Relaxed structures from a DFT study of these cases:
- a 2-atom Cu cluster on bare rutile TiO2(110)
- a single Cu adatom on bare rutile TiO2(110)
- a 3-atom Cu cluster on bare rutile TiO2(110)
- a 4-atom Cu cluster on bare rutile TiO2(110)
- a 5-atom Cu cluster on bare rutile TiO2(110)
- a 6-atom Cu cluster on bare rutile TiO2(110)

They can include metastable forms and reference structures, such as a clean host or a free molecule. Learned potentials proposed many of the starting structures, and made any amorphous part.

A slab (Cu5H12O78Ti36, net moment 0.9 μB), relaxed in r2SCAN+rVV10 with the first 54 atoms held:
131
Lattice="10.9719 0 0 3.3121 10.4601 0 0 0 28.6" pbc="T T F"
H 0.693 0.504 2
H 3.074 2.247 2
H 5.455 3.991 2
H 7.836 5.734 2
H 10.216 7.477 2
H 12.597 9.221 2
H 6.2 1.511 2.433
O 2.484 1.582 2.391
O 4.865 3.325 2.391
H 8.581 3.255 2.433
H 10.962 4.998 2.433
O 7.245 5.068 2.391
H 2.371 6.741 2.433
O 9.626 6.812 2.391
H 4.751 8.485 2.433
O 12.007 8.555 2.391
H 7.132 10.228 2.433
O 3.415 10.298 2.391
O 6.676 0.872 3.001
O 9.057 2.615 3.001
O 11.438 4.358 3.001
O 2.846 6.102 3.001
O 5.227 7.845 3.001
O 7.608 9.588 3.001
Ti 0 0 4.27
Ti 5.486 0 4.27
O 9.032 0.152 4.27
O 4.321 1.591 4.27
Ti 2.381 1.743 4.27
Ti 7.867 1.743 4.27
O 11.413 1.895 4.27
O 6.701 3.335 4.27
Ti 4.761 3.487 4.27
Ti 10.247 3.487 4.27
O 2.821 3.639 4.27
O 9.082 5.078 4.27
Ti 1.656 5.23 4.27
Ti 7.142 5.23 4.27
O 5.202 5.382 4.27
O 11.463 6.822 4.27
Ti 4.037 6.973 4.27
Ti 9.523 6.973 4.27
O 7.583 7.125 4.27
O 2.871 8.565 4.27
Ti 6.417 8.717 4.27
Ti 11.903 8.717 4.27
O 9.964 8.869 4.27
O 5.252 10.308 4.27
O 6.676 0.872 5.538
O 9.057 2.615 5.538
O 11.438 4.358 5.538
O 2.846 6.102 5.538
O 5.227 7.845 5.538
O 7.608 9.588 5.538
O 2.395 1.725 6.294
O 4.79 3.479 6.289
O 7.156 5.212 6.289
O 9.551 6.965 6.293
O 11.928 8.709 6.307
O 3.326 10.445 6.307
O 8.64 0.699 7.55
Ti 1.233 0.854 7.451
Ti 3.622 2.619 7.458
Ti 5.972 4.348 7.51
Ti 8.331 6.064 7.459
Ti 10.73 7.813 7.452
Ti 13.115 9.576 7.469
O 4.745 1.016 7.568
O 11.021 2.445 7.552
O 7.129 2.762 7.588
O 2.422 4.191 7.555
Ti 11.457 4.33 7.614
O 9.513 4.508 7.568
O 4.804 5.937 7.572
O 11.884 6.256 7.566
O 7.188 7.681 7.555
O 3.293 8.001 7.561
O 9.569 9.416 7.551
Ti 7.638 9.568 7.614
O 5.675 9.743 7.567
Ti 6.697 0.859 7.664
Ti 9.075 2.595 7.668
Ti 2.861 6.094 7.666
Ti 5.242 7.833 7.668
O 2.375 1.726 8.834
O 4.746 3.46 8.803
O 7.184 5.246 8.802
O 9.553 6.982 8.834
O 11.925 8.715 8.873
O 3.319 10.448 8.873
O 6.735 0.817 9.561
O 9.106 2.552 9.561
O 11.46 4.342 9.552
O 2.84 6.134 9.561
O 5.213 7.871 9.561
O 7.628 9.57 9.552
Ti 2.392 1.728 10.614
Ti 9.541 6.963 10.614
O 6.702 3.341 10.734
Ti 4.794 3.483 10.661
Ti 7.146 5.204 10.661
O 5.235 5.345 10.742
Ti 11.923 8.707 10.655
Ti 3.321 10.442 10.655
O 4.267 1.563 10.897
O 2.804 3.561 10.913
O 9.132 5.125 10.894
O 7.668 7.123 10.911
Ti 7.876 1.707 10.977
O 11.424 1.826 11.016
Ti 10.299 3.451 10.959
Ti 12.58 5.218 10.952
O 11.482 6.861 11.007
Ti 4.032 6.958 10.981
O 2.869 8.574 11.049
Ti 6.424 8.744 10.957
O 10.032 8.842 11.015
O 5.215 10.306 11.008
Ti 8.796 10.385 10.954
O 9.065 0.113 11.057
O 6.557 1.019 12.119
O 8.953 2.774 12.119
O 11.447 4.344 12.08
O 2.974 5.912 12.119
O 5.37 7.667 12.119
O 7.618 9.574 12.08
Cu 5.209 2.276 12.915
Cu 3.756 4.232 12.909
Cu 8.154 4.431 12.92
Cu 6.728 6.408 12.912
Cu 5.951 4.349 13.634

A slab (Cu5H12O78Ti36, net moment 0.9 μB), relaxed in r2SCAN+rVV10 with the first 54 atoms held:
131
Lattice="10.9719 0 0 3.3121 10.4601 0 0 0 28.6" pbc="T T F"
H 0.693 0.504 2
H 3.074 2.247 2
H 5.455 3.991 2
H 7.836 5.734 2
H 10.216 7.477 2
H 12.597 9.221 2
H 6.2 1.511 2.433
O 2.484 1.582 2.391
O 4.865 3.325 2.391
H 8.581 3.255 2.433
H 10.962 4.998 2.433
O 7.245 5.068 2.391
H 2.371 6.741 2.433
O 9.626 6.812 2.391
H 4.751 8.485 2.433
O 12.007 8.555 2.391
H 7.132 10.228 2.433
O 3.415 10.298 2.391
O 6.676 0.872 3.001
O 9.057 2.615 3.001
O 11.438 4.358 3.001
O 2.846 6.102 3.001
O 5.227 7.845 3.001
O 7.608 9.588 3.001
Ti 0 0 4.27
Ti 5.486 0 4.27
O 9.032 0.152 4.27
O 4.321 1.591 4.27
Ti 2.381 1.743 4.27
Ti 7.867 1.743 4.27
O 11.413 1.895 4.27
O 6.701 3.335 4.27
Ti 4.761 3.487 4.27
Ti 10.247 3.487 4.27
O 2.821 3.639 4.27
O 9.082 5.078 4.27
Ti 1.656 5.23 4.27
Ti 7.142 5.23 4.27
O 5.202 5.382 4.27
O 11.463 6.822 4.27
Ti 4.037 6.973 4.27
Ti 9.523 6.973 4.27
O 7.583 7.125 4.27
O 2.871 8.565 4.27
Ti 6.417 8.717 4.27
Ti 11.903 8.717 4.27
O 9.964 8.869 4.27
O 5.252 10.308 4.27
O 6.676 0.872 5.538
O 9.057 2.615 5.538
O 11.438 4.358 5.538
O 2.846 6.102 5.538
O 5.227 7.845 5.538
O 7.608 9.588 5.538
O 2.41 1.737 6.29
O 4.776 3.47 6.291
O 7.169 5.224 6.295
O 9.547 6.968 6.308
O 11.918 8.704 6.309
O 3.325 10.444 6.295
Ti 1.244 0.865 7.46
O 11.012 2.449 7.549
Ti 3.595 2.6 7.5
Ti 5.96 4.316 7.46
O 4.805 5.939 7.55
Ti 8.354 6.07 7.451
O 7.186 7.673 7.549
Ti 10.74 7.828 7.47
O 9.571 9.415 7.549
Ti 13.136 9.57 7.452
O 8.64 0.701 7.55
O 4.748 1.018 7.583
Ti 9.083 2.587 7.611
O 7.131 2.764 7.565
O 2.422 4.195 7.569
O 9.502 4.512 7.563
O 11.882 6.259 7.561
Ti 5.257 7.82 7.61
O 3.293 8.001 7.564
O 5.676 9.735 7.564
Ti 6.696 0.85 7.662
Ti 11.456 4.347 7.659
Ti 2.865 6.087 7.662
Ti 7.633 9.572 7.659
O 2.365 1.719 8.803
O 4.804 3.505 8.804
O 7.173 5.241 8.834
O 3.308 10.445 8.835
O 9.542 6.973 8.874
O 11.911 8.708 8.874
O 6.719 0.808 9.561
O 9.078 2.599 9.55
O 11.429 4.389 9.559
O 2.827 6.123 9.56
O 5.248 7.827 9.551
O 7.663 9.533 9.56
Ti 7.165 5.225 10.614
Ti 3.328 10.449 10.614
O 4.323 1.603 10.731
Ti 2.416 1.744 10.654
Ti 4.77 3.467 10.655
O 2.858 3.603 10.741
Ti 9.546 6.968 10.656
Ti 11.918 8.706 10.656
O 11.399 1.819 10.912
O 6.755 3.389 10.891
O 5.294 5.383 10.908
O 5.199 10.284 10.895
O 9.046 0.085 11.014
Ti 7.938 1.733 10.955
Ti 10.226 3.493 10.951
O 9.107 5.123 11.004
Ti 1.677 5.231 10.973
O 11.464 6.835 11.047
Ti 4.069 7.014 10.953
O 7.657 7.102 11.013
O 2.836 8.565 11.005
Ti 6.437 8.664 10.953
Ti 8.829 10.447 10.971
O 10.001 8.833 11.055
O 6.577 1.04 12.116
O 9.076 2.607 12.077
O 11.573 4.174 12.114
O 2.999 5.927 12.115
O 5.247 7.837 12.076
O 7.494 9.744 12.114
Cu 2.841 0.543 12.921
Cu 1.387 2.499 12.914
Cu 5.768 2.687 12.93
Cu 4.343 4.663 12.922
Cu 3.573 2.61 13.671

A slab (Cu5H12O78Ti36, net moment 0.9 μB), relaxed in r2SCAN+rVV10 with the first 54 atoms held:
131
Lattice="10.9719 0 0 3.3121 10.4601 0 0 0 28.6" pbc="T T F"
H 0.693 0.504 2
H 3.074 2.247 2
H 5.455 3.991 2
H 7.836 5.734 2
H 10.216 7.477 2
H 12.597 9.221 2
H 6.2 1.511 2.433
O 2.484 1.582 2.391
O 4.865 3.325 2.391
H 8.581 3.255 2.433
H 10.962 4.998 2.433
O 7.245 5.068 2.391
H 2.371 6.741 2.433
O 9.626 6.812 2.391
H 4.751 8.485 2.433
O 12.007 8.555 2.391
H 7.132 10.228 2.433
O 3.415 10.298 2.391
O 6.676 0.872 3.001
O 9.057 2.615 3.001
O 11.438 4.358 3.001
O 2.846 6.102 3.001
O 5.227 7.845 3.001
O 7.608 9.588 3.001
Ti 0 0 4.27
Ti 5.486 0 4.27
O 9.032 0.152 4.27
O 4.321 1.591 4.27
Ti 2.381 1.743 4.27
Ti 7.867 1.743 4.27
O 11.413 1.895 4.27
O 6.701 3.335 4.27
Ti 4.761 3.487 4.27
Ti 10.247 3.487 4.27
O 2.821 3.639 4.27
O 9.082 5.078 4.27
Ti 1.656 5.23 4.27
Ti 7.142 5.23 4.27
O 5.202 5.382 4.27
O 11.463 6.822 4.27
Ti 4.037 6.973 4.27
Ti 9.523 6.973 4.27
O 7.583 7.125 4.27
O 2.871 8.565 4.27
Ti 6.417 8.717 4.27
Ti 11.903 8.717 4.27
O 9.964 8.869 4.27
O 5.252 10.308 4.27
O 6.676 0.872 5.538
O 9.057 2.615 5.538
O 11.438 4.358 5.538
O 2.846 6.102 5.538
O 5.227 7.845 5.538
O 7.608 9.588 5.538
O 2.41 1.706 6.296
O 4.808 3.461 6.291
O 7.178 5.205 6.301
O 9.545 6.941 6.305
O 11.937 8.69 6.304
O 3.346 10.43 6.309
Ti 3.619 2.611 7.423
Ti 10.722 7.807 7.433
O 8.653 0.689 7.527
Ti 1.227 0.849 7.463
O 11.024 2.43 7.533
O 2.426 4.18 7.517
Ti 6.011 4.351 7.507
O 4.81 5.932 7.538
Ti 8.323 6.056 7.513
O 9.574 9.406 7.529
Ti 13.124 9.557 7.464
Ti 6.708 0.836 7.645
O 4.757 1.021 7.598
Ti 9.092 2.585 7.629
O 7.13 2.749 7.589
Ti 11.464 4.337 7.629
O 9.517 4.498 7.59
Ti 2.879 6.075 7.65
O 11.887 6.241 7.574
O 7.194 7.675 7.553
O 3.3 7.987 7.583
O 5.684 9.736 7.595
Ti 5.255 7.817 7.664
Ti 7.636 9.565 7.669
O 2.379 1.758 8.843
O 4.717 3.527 8.803
O 7.152 5.234 8.841
O 9.547 7.002 8.853
O 11.92 8.718 8.86
O 3.33 10.443 8.866
O 6.78 0.748 9.545
O 9.133 2.526 9.542
O 11.509 4.282 9.548
O 2.886 6.044 9.547
O 5.255 7.792 9.565
O 7.67 9.535 9.564
Ti 2.418 1.705 10.619
O 6.718 3.269 10.647
Ti 4.849 3.406 10.586
Ti 9.559 6.987 10.63
Ti 11.947 8.702 10.635
Ti 3.374 10.398 10.645
O 4.328 1.563 10.838
Ti 7.29 5.177 10.761
Ti 7.954 1.677 10.86
O 9.184 5.113 10.894
Ti 12.624 5.249 10.934
O 9.109 0.083 11.029
O 11.47 1.795 11.012
Ti 10.369 3.434 10.982
O 5.284 5.291 11.02
O 11.49 6.84 10.969
Ti 4.093 6.945 10.983
O 7.676 7.057 10.973
O 2.881 8.551 10.993
Ti 6.459 8.671 11.014
O 10.06 8.824 11.049
O 5.271 10.296 10.953
Ti 8.823 10.399 10.995
O 2.879 3.532 11.061
O 6.62 1.017 12.105
O 9.038 2.66 12.087
O 11.492 4.328 12.08
O 2.919 5.972 12.108
O 5.283 7.765 12.098
O 7.645 9.566 12.092
Cu 3.52 4.151 12.895
Cu 5.859 4.92 12.954
Cu 5.855 2.487 13.089
Cu 7.924 3.906 13.057
Cu 4.844 3.77 14.729

A slab (Cu5H12O78Ti36, net moment 0.3 μB), relaxed in r2SCAN+rVV10 with the first 54 atoms held:
131
Lattice="10.9719 0 0 3.3121 10.4601 0 0 0 28.6" pbc="T T F"
H 0.693 0.504 2
H 3.074 2.247 2
H 5.455 3.991 2
H 7.836 5.734 2
H 10.216 7.477 2
H 12.597 9.221 2
H 6.2 1.511 2.433
O 2.484 1.582 2.391
O 4.865 3.325 2.391
H 8.581 3.255 2.433
H 10.962 4.998 2.433
O 7.245 5.068 2.391
H 2.371 6.741 2.433
O 9.626 6.812 2.391
H 4.751 8.485 2.433
O 12.007 8.555 2.391
H 7.132 10.228 2.433
O 3.415 10.298 2.391
O 6.676 0.872 3.001
O 9.057 2.615 3.001
O 11.438 4.358 3.001
O 2.846 6.102 3.001
O 5.227 7.845 3.001
O 7.608 9.588 3.001
Ti 0 0 4.27
Ti 5.486 0 4.27
O 9.032 0.152 4.27
O 4.321 1.591 4.27
Ti 2.381 1.743 4.27
Ti 7.867 1.743 4.27
O 11.413 1.895 4.27
O 6.701 3.335 4.27
Ti 4.761 3.487 4.27
Ti 10.247 3.487 4.27
O 2.821 3.639 4.27
O 9.082 5.078 4.27
Ti 1.656 5.23 4.27
Ti 7.142 5.23 4.27
O 5.202 5.382 4.27
O 11.463 6.822 4.27
Ti 4.037 6.973 4.27
Ti 9.523 6.973 4.27
O 7.583 7.125 4.27
O 2.871 8.565 4.27
Ti 6.417 8.717 4.27
Ti 11.903 8.717 4.27
O 9.964 8.869 4.27
O 5.252 10.308 4.27
O 6.676 0.872 5.538
O 9.057 2.615 5.538
O 11.438 4.358 5.538
O 2.846 6.102 5.538
O 5.227 7.845 5.538
O 7.608 9.588 5.538
O 2.408 1.736 6.297
O 4.786 3.478 6.311
O 7.157 5.214 6.311
O 9.536 6.955 6.297
O 11.932 8.71 6.294
O 3.325 10.442 6.294
Ti 1.183 0.847 7.458
O 11.02 2.446 7.548
Ti 3.579 2.599 7.453
O 2.431 4.181 7.548
Ti 5.968 4.351 7.473
O 4.814 5.923 7.546
Ti 8.361 6.1 7.453
O 7.194 7.669 7.548
Ti 10.755 7.856 7.458
O 9.567 9.416 7.548
Ti 13.111 9.581 7.507
O 8.638 0.701 7.571
O 4.738 1.028 7.562
O 7.119 2.775 7.559
Ti 11.452 4.349 7.609
O 9.502 4.518 7.562
O 11.884 6.252 7.564
O 3.295 7.997 7.585
Ti 7.622 9.578 7.609
O 5.678 9.742 7.564
Ti 6.689 0.867 7.658
Ti 9.067 2.608 7.658
Ti 2.864 6.089 7.658
Ti 5.243 7.831 7.658
O 0.043 0.018 8.803
O 2.411 1.753 8.833
O 9.517 6.957 8.832
O 11.886 8.691 8.803
O 4.783 3.486 8.872
O 7.149 5.218 8.872
O 11.458 4.34 9.542
O 7.63 9.571 9.542
O 6.669 0.901 9.553
O 9.041 2.639 9.553
O 2.904 6.046 9.553
O 5.273 7.78 9.553
Ti 2.404 1.736 10.613
Ti 9.534 6.957 10.613
O 9.067 0.116 10.741
Ti 4.785 3.478 10.656
Ti 7.154 5.213 10.656
O 2.874 8.572 10.731
Ti 11.938 8.711 10.658
Ti 3.319 10.434 10.658
O 11.501 1.895 10.909
Ti 10.27 3.52 10.949
Ti 1.668 5.17 10.949
O 11.412 6.795 10.886
Ti 6.483 8.696 10.95
O 9.949 8.793 10.909
O 5.304 10.357 10.886
Ti 8.771 10.457 10.948
O 4.343 1.631 11.003
Ti 7.88 1.738 10.973
O 6.704 3.344 11.047
O 2.892 3.615 11.011
O 9.049 5.077 11.002
Ti 4.063 6.949 10.968
O 7.596 7.059 11.01
O 5.237 5.346 11.054
O 6.809 0.685 12.113
O 9.206 2.44 12.113
O 11.454 4.349 12.071
O 2.731 6.255 12.112
O 5.127 8.009 12.112
O 7.623 9.578 12.071
Cu 10.57 1.184 12.912
Cu 12.372 7.516 12.924
Cu 10.907 9.466 12.912
Cu 4.327 9.659 12.924
Cu 13.099 9.594 13.649

A slab (Cu5H12O78Ti36, net moment 0.3 μB), relaxed in r2SCAN+rVV10 with the first 54 atoms held:
131
Lattice="10.9719 0 0 3.3121 10.4601 0 0 0 28.6" pbc="T T F"
H 0.693 0.504 2
H 3.074 2.247 2
H 5.455 3.991 2
H 7.836 5.734 2
H 10.216 7.477 2
H 12.597 9.221 2
H 6.2 1.511 2.433
O 2.484 1.582 2.391
O 4.865 3.325 2.391
H 8.581 3.255 2.433
H 10.962 4.998 2.433
O 7.245 5.068 2.391
H 2.371 6.741 2.433
O 9.626 6.812 2.391
H 4.751 8.485 2.433
O 12.007 8.555 2.391
H 7.132 10.228 2.433
O 3.415 10.298 2.391
O 6.676 0.872 3.001
O 9.057 2.615 3.001
O 11.438 4.358 3.001
O 2.846 6.102 3.001
O 5.227 7.845 3.001
O 7.608 9.588 3.001
Ti 0 0 4.27
Ti 5.486 0 4.27
O 9.032 0.152 4.27
O 4.321 1.591 4.27
Ti 2.381 1.743 4.27
Ti 7.867 1.743 4.27
O 11.413 1.895 4.27
O 6.701 3.335 4.27
Ti 4.761 3.487 4.27
Ti 10.247 3.487 4.27
O 2.821 3.639 4.27
O 9.082 5.078 4.27
Ti 1.656 5.23 4.27
Ti 7.142 5.23 4.27
O 5.202 5.382 4.27
O 11.463 6.822 4.27
Ti 4.037 6.973 4.27
Ti 9.523 6.973 4.27
O 7.583 7.125 4.27
O 2.871 8.565 4.27
Ti 6.417 8.717 4.27
Ti 11.903 8.717 4.27
O 9.964 8.869 4.27
O 5.252 10.308 4.27
O 6.676 0.872 5.538
O 9.057 2.615 5.538
O 11.438 4.358 5.538
O 2.846 6.102 5.538
O 5.227 7.845 5.538
O 7.608 9.588 5.538
O 2.393 1.725 6.298
O 4.79 3.48 6.294
O 7.154 5.211 6.294
O 9.55 6.966 6.298
O 11.927 8.709 6.311
O 3.326 10.445 6.311
O 8.643 0.693 7.547
Ti 1.231 0.855 7.454
Ti 3.619 2.619 7.459
O 2.426 4.186 7.549
Ti 5.971 4.348 7.511
Ti 8.331 6.065 7.459
O 7.191 7.676 7.549
Ti 10.73 7.814 7.454
Ti 13.114 9.576 7.472
O 4.742 1.021 7.564
O 11.025 2.44 7.55
O 7.125 2.767 7.585
Ti 11.457 4.332 7.609
O 9.509 4.512 7.564
O 4.808 5.931 7.572
O 11.88 6.26 7.562
O 3.289 8.005 7.559
O 9.572 9.411 7.55
Ti 7.636 9.569 7.608
O 5.672 9.748 7.562
Ti 6.697 0.858 7.659
Ti 9.075 2.596 7.662
Ti 2.86 6.095 7.66
Ti 5.241 7.834 7.662
O 2.376 1.726 8.833
O 4.744 3.459 8.803
O 7.185 5.246 8.803
O 9.552 6.981 8.832
O 11.924 8.715 8.872
O 3.318 10.448 8.872
O 11.459 4.343 9.544
O 7.628 9.571 9.544
O 6.735 0.818 9.554
O 9.105 2.553 9.554
O 2.84 6.135 9.553
O 5.212 7.871 9.553
Ti 2.39 1.727 10.614
Ti 9.541 6.964 10.614
O 6.701 3.341 10.732
Ti 4.792 3.483 10.661
Ti 7.145 5.205 10.662
O 5.234 5.345 10.74
Ti 11.923 8.708 10.656
Ti 3.32 10.442 10.656
O 4.266 1.563 10.894
O 2.803 3.562 10.909
O 9.131 5.126 10.891
Ti 12.581 5.219 10.946
O 7.667 7.124 10.907
Ti 8.795 10.388 10.948
Ti 7.876 1.709 10.972
O 11.422 1.828 11.012
Ti 10.298 3.454 10.953
O 11.481 6.859 11.003
Ti 4.032 6.959 10.975
O 2.87 8.572 11.048
Ti 6.424 8.744 10.951
O 10.029 8.843 11.011
O 5.215 10.305 11.005
O 9.062 0.116 11.055
O 6.556 1.021 12.114
O 8.952 2.776 12.114
O 11.447 4.345 12.073
O 2.974 5.913 12.114
O 5.37 7.667 12.114
O 7.618 9.574 12.073
Cu 5.21 2.277 12.917
Cu 3.756 4.234 12.91
Cu 8.152 4.431 12.921
Cu 6.726 6.409 12.913
Cu 5.951 4.35 13.639

A slab (Cu5H12O78Ti36, net moment 0.2 μB), relaxed in r2SCAN+rVV10 with the first 54 atoms held:
131
Lattice="10.9719 0 0 3.3121 10.4601 0 0 0 28.6" pbc="T T F"
H 0.693 0.504 2
H 3.074 2.247 2
H 5.455 3.991 2
H 7.836 5.734 2
H 10.216 7.477 2
H 12.597 9.221 2
H 6.2 1.511 2.433
O 2.484 1.582 2.391
O 4.865 3.325 2.391
H 8.581 3.255 2.433
H 10.962 4.998 2.433
O 7.245 5.068 2.391
H 2.371 6.741 2.433
O 9.626 6.812 2.391
H 4.751 8.485 2.433
O 12.007 8.555 2.391
H 7.132 10.228 2.433
O 3.415 10.298 2.391
O 6.676 0.872 3.001
O 9.057 2.615 3.001
O 11.438 4.358 3.001
O 2.846 6.102 3.001
O 5.227 7.845 3.001
O 7.608 9.588 3.001
Ti 0 0 4.27
Ti 5.486 0 4.27
O 9.032 0.152 4.27
O 4.321 1.591 4.27
Ti 2.381 1.743 4.27
Ti 7.867 1.743 4.27
O 11.413 1.895 4.27
O 6.701 3.335 4.27
Ti 4.761 3.487 4.27
Ti 10.247 3.487 4.27
O 2.821 3.639 4.27
O 9.082 5.078 4.27
Ti 1.656 5.23 4.27
Ti 7.142 5.23 4.27
O 5.202 5.382 4.27
O 11.463 6.822 4.27
Ti 4.037 6.973 4.27
Ti 9.523 6.973 4.27
O 7.583 7.125 4.27
O 2.871 8.565 4.27
Ti 6.417 8.717 4.27
Ti 11.903 8.717 4.27
O 9.964 8.869 4.27
O 5.252 10.308 4.27
O 6.676 0.872 5.538
O 9.057 2.615 5.538
O 11.438 4.358 5.538
O 2.846 6.102 5.538
O 5.227 7.845 5.538
O 7.608 9.588 5.538
O 2.406 1.734 6.31
O 4.778 3.47 6.31
O 7.155 5.212 6.297
O 9.55 6.968 6.293
O 11.915 8.699 6.294
O 3.34 10.451 6.297
Ti 1.201 0.853 7.453
Ti 3.587 2.608 7.472
O 2.433 4.178 7.55
Ti 5.98 4.355 7.453
Ti 8.374 6.109 7.459
O 7.188 7.673 7.55
Ti 10.732 7.834 7.506
Ti 13.087 9.562 7.457
O 8.64 0.701 7.556
O 4.738 1.032 7.554
O 11.022 2.436 7.554
Ti 9.072 2.603 7.613
O 7.121 2.775 7.563
O 9.504 4.509 7.562
O 4.815 5.925 7.552
O 11.885 6.254 7.585
Ti 5.242 7.833 7.613
O 3.296 7.999 7.565
O 9.569 9.417 7.573
O 5.671 9.747 7.558
Ti 6.685 0.866 7.661
Ti 11.455 4.344 7.653
Ti 2.863 6.089 7.661
Ti 7.622 9.582 7.651
O 0.033 0.004 8.831
O 7.141 5.208 8.833
O 9.507 6.943 8.803
O 11.947 8.73 8.803
O 2.4 1.743 8.871
O 4.769 3.473 8.871
O 9.074 2.605 9.541
O 5.24 7.836 9.541
O 6.657 0.899 9.553
O 11.492 4.308 9.553
O 2.891 6.046 9.553
O 7.601 9.625 9.553
Ti 7.15 5.215 10.615
Ti 3.334 10.453 10.612
Ti 2.398 1.736 10.655
Ti 4.766 3.472 10.656
O 11.46 6.832 10.738
Ti 9.558 6.978 10.658
Ti 11.907 8.708 10.659
O 9.991 8.835 10.736
O 9.115 0.153 10.89
Ti 10.24 3.415 10.944
O 9.025 5.051 10.908
O 7.56 7.05 10.9
O 2.916 8.615 10.902
Ti 6.37 8.7 10.946
O 4.316 1.601 11.048
Ti 7.867 1.766 10.958
O 11.476 1.87 11.008
O 6.661 3.332 11.006
Ti 1.655 5.198 10.97
O 5.21 5.316 11.01
Ti 4.079 6.939 10.955
O 5.27 10.348 11.004
Ti 8.783 10.446 10.964
O 2.85 3.603 11.05
O 6.819 0.69 12.113
O 9.067 2.597 12.072
O 11.317 4.504 12.111
O 2.739 6.262 12.113
O 5.234 7.832 12.072
O 7.733 9.4 12.112
Cu 9.934 5.746 12.903
Cu 8.518 7.73 12.914
Cu 12.909 7.925 12.917
Cu 11.444 9.874 12.931
Cu 10.715 7.794 13.646

A slab (Cu5H12O78Ti36, net moment 0.1 μB), relaxed in r2SCAN+rVV10 with the first 54 atoms held:
131
Lattice="10.9719 0 0 3.3121 10.4601 0 0 0 28.6" pbc="T T F"
H 0.693 0.504 2
H 3.074 2.247 2
H 5.455 3.991 2
H 7.836 5.734 2
H 10.216 7.477 2
H 12.597 9.221 2
H 6.2 1.511 2.433
O 2.484 1.582 2.391
O 4.865 3.325 2.391
H 8.581 3.255 2.433
H 10.962 4.998 2.433
O 7.245 5.068 2.391
H 2.371 6.741 2.433
O 9.626 6.812 2.391
H 4.751 8.485 2.433
O 12.007 8.555 2.391
H 7.132 10.228 2.433
O 3.415 10.298 2.391
O 6.676 0.872 3.001
O 9.057 2.615 3.001
O 11.438 4.358 3.001
O 2.846 6.102 3.001
O 5.227 7.845 3.001
O 7.608 9.588 3.001
Ti 0 0 4.27
Ti 5.486 0 4.27
O 9.032 0.152 4.27
O 4.321 1.591 4.27
Ti 2.381 1.743 4.27
Ti 7.867 1.743 4.27
O 11.413 1.895 4.27
O 6.701 3.335 4.27
Ti 4.761 3.487 4.27
Ti 10.247 3.487 4.27
O 2.821 3.639 4.27
O 9.082 5.078 4.27
Ti 1.656 5.23 4.27
Ti 7.142 5.23 4.27
O 5.202 5.382 4.27
O 11.463 6.822 4.27
Ti 4.037 6.973 4.27
Ti 9.523 6.973 4.27
O 7.583 7.125 4.27
O 2.871 8.565 4.27
Ti 6.417 8.717 4.27
Ti 11.903 8.717 4.27
O 9.964 8.869 4.27
O 5.252 10.308 4.27
O 6.676 0.872 5.538
O 9.057 2.615 5.538
O 11.438 4.358 5.538
O 2.846 6.102 5.538
O 5.227 7.845 5.538
O 7.608 9.588 5.538
O 2.406 1.707 6.3
O 4.805 3.466 6.293
O 7.177 5.208 6.304
O 9.545 6.941 6.309
O 11.937 8.69 6.307
O 3.344 10.431 6.313
Ti 3.619 2.611 7.424
Ti 10.721 7.807 7.436
O 8.658 0.683 7.524
Ti 1.226 0.85 7.466
O 11.029 2.426 7.53
O 2.428 4.174 7.512
Ti 6.011 4.351 7.507
O 4.815 5.928 7.534
Ti 8.323 6.058 7.516
O 9.577 9.4 7.526
Ti 13.122 9.558 7.467
Ti 6.707 0.837 7.64
O 4.753 1.027 7.595
Ti 9.091 2.586 7.624
O 7.126 2.755 7.595
Ti 11.463 4.339 7.623
O 9.512 4.503 7.592
Ti 2.879 6.073 7.645
O 11.884 6.247 7.582
O 7.197 7.67 7.553
O 3.295 7.992 7.582
O 5.679 9.741 7.593
Ti 5.254 7.819 7.658
Ti 7.635 9.567 7.663
O 2.379 1.757 8.843
O 4.716 3.526 8.801
O 7.15 5.237 8.839
O 9.55 6.995 8.853
O 11.922 8.714 8.859
O 3.33 10.442 8.865
O 6.777 0.749 9.538
O 9.131 2.527 9.535
O 11.504 4.29 9.543
O 2.882 6.046 9.543
O 5.252 7.795 9.559
O 7.67 9.534 9.557
Ti 2.416 1.703 10.62
O 6.719 3.271 10.645
Ti 4.848 3.408 10.586
Ti 9.56 6.987 10.632
Ti 11.946 8.703 10.637
Ti 3.371 10.399 10.647
O 4.326 1.564 10.843
Ti 7.291 5.181 10.761
Ti 7.951 1.677 10.857
O 9.184 5.112 10.897
Ti 12.623 5.247 10.933
O 9.106 0.087 11.031
O 11.469 1.796 11.018
Ti 10.367 3.433 10.978
O 5.285 5.293 11.014
O 11.493 6.839 10.963
Ti 4.091 6.945 10.98
O 7.676 7.061 10.974
O 2.881 8.549 10.993
Ti 6.457 8.672 11.01
O 10.056 8.827 11.046
O 5.268 10.295 10.963
Ti 8.82 10.4 10.991
O 2.878 3.532 11.059
O 6.617 1.019 12.102
O 9.033 2.663 12.084
O 11.491 4.324 12.077
O 2.92 5.97 12.106
O 5.283 7.763 12.095
O 7.642 9.569 12.088
Cu 3.519 4.151 12.894
Cu 5.856 4.922 12.95
Cu 5.853 2.489 13.087
Cu 7.921 3.907 13.056
Cu 4.843 3.773 14.725
